Relaxed crystal structures

Ti2VO6 (Pmn21), relaxed in r2SCAN+U:
{"group": "Pmn2_1", "cell": {"a": 8.9, "b": 4.567, "c": 4.577}, "sites": [["V", "2a", 0, 0.7763, 0.03], ["Ti", "4b", 0.329, 0.7407, 0.0346], ["O", "2a", 0, 0.0429, 0.3058], ["O", "2a", 0, 0.4467, 0.7056], ["O", "4b", 0.3333, 0.0554, 0.3144], ["O", "4b", 0.3346, 0.4498, 0.7038]]}

TiVO4 (Cm), relaxed in r2SCAN+U:
{"group": "Im", "cell": {"a": 3.694, "b": 3.829, "c": 9.579, "beta": 90.68}, "sites": [["V", "2a", 0.065, 0, 0.995], ["Ti", "2a", 0.5118, 0, 0.732], ["O", "2a", 0.0214, 0, 0.1932], ["O", "2a", 0.018, 0, 0.7846], ["O", "2a", 0.5177, 0, 0.5332], ["O", "2a", 0.5207, 0, 0.955]]}

TiVO4 (Pc), relaxed in r2SCAN+U:
{"group": "Pc", "cell": {"a": 4.515, "b": 5.447, "c": 4.916, "beta": 90.83}, "sites": [["V", "2a", 0.025, 0.1647, 0.265], ["Ti", "2a", 0.5276, 0.6768, 0.2617], ["O", "2a", 0.2728, 0.3731, 0.409], ["O", "2a", 0.7343, 0.3825, 0.0872], ["O", "2a", 0.2332, 0.1217, 0.9182], ["O", "2a", 0.779, 0.1128, 0.5807]]}

PbVO3 (P4mm), relaxed in r2SCANh:
{"group": "P4mm", "cell": {"a": 3.777, "c": 4.773}, "sites": [["Pb", "1a", 0, 0, 0], ["V", "1b", 0.5, 0.5, 0.5699], ["O", "1b", 0.5, 0.5, 0.2276], ["O", "2c", 0.5, 0, 0.6946]]}

PbVO3 (I4/m), relaxed in r2SCAN+U:
{"group": "I4/m", "cell": {"a": 12.247, "c": 3.821}, "sites": [["Pb", "8h", 0.1582, 0.1658, 0.5], ["V", "8h", 0.4778, 0.1406, 0.5], ["O", "8h", 0.6033, 0.0303, 0.5], ["O", "8h", 0.3346, 0.2118, 0.5], ["O", "8h", 0.5469, 0.2571, 0.5]]}

PbVO3 (P21/m), relaxed in r2SCAN+U:
{"group": "P2_1/m", "cell": {"a": 7.854, "b": 3.736, "c": 5.095, "beta": 94.75}, "sites": [["Pb", "2e", 0.3629, 0.25, 0.7359], ["V", "2e", 0.8673, 0.25, 0.8625], ["O", "2e", 0.1096, 0.25, 1.0016], ["O", "2e", 0.6469, 0.25, -0.007], ["O", "2e", 0.8391, 0.25, 0.5413]]}

PbVO3 (P21/m), relaxed in r2SCAN+U:
{"group": "P2_1/m", "cell": {"a": 6.519, "b": 3.819, "c": 6.234, "beta": 106.77}, "sites": [["Pb", "2e", 0.2739, 0.25, 0.5391], ["V", "2e", 0.8116, 0.25, 0.9594], ["O", "2e", 0.1192, 0.25, 0.0782], ["O", "2e", 0.6905, 0.25, 0.1587], ["O", "2e", 0.6369, 0.25, 0.6547]]}

NbVO4 (P2/c), relaxed in r2SCANh:
{"group": "P2/c", "cell": {"a": 4.641, "b": 5.568, "c": 5.026, "beta": 88.22}, "sites": [["Nb", "2e", 0, 0.1817, 0.25], ["V", "2f", 0.5, 0.6567, 0.25], ["O", "4g", 0.2696, 0.3832, 0.4111], ["O", "4g", 0.2243, 0.1164, 0.9185]]}

TaVO4 (Cmmm), relaxed in r2SCAN+U:
{"group": "Cmmm", "cell": {"a": 6.667, "b": 6.534, "c": 3.064}, "sites": [["V", "2a", 0, 0, 0], ["Ta", "2c", 0.5, 0, 0.5], ["O", "4g", 0.307, 0, 0], ["O", "4j", 0, 0.1998, 0.5]]}

TaVO4 (Cmmm), relaxed in r2SCANh:
{"group": "Cmmm", "cell": {"a": 6.644, "b": 6.511, "c": 3.057}, "sites": [["V", "2a", 0, 0, 0], ["Ta", "2c", 0.5, 0, 0.5], ["O", "4g", 0.3069, 0, 0], ["O", "4j", 0, 0.1995, 0.5]]}

PbVO3 (Pnma), relaxed in r2SCAN+U:
{"group": "Pnma", "cell": {"a": 11.093, "b": 3.884, "c": 7.491}, "sites": [["Pb", "4c", 0.1161, 0.25, 0.376], ["V", "4c", 0.0731, 0.25, 0.8897], ["O", "4c", 0.9722, 0.25, 0.0971], ["O", "4c", 0.2189, 0.25, 0.9372], ["O", "4c", 0.0178, 0.25, 0.651]]}
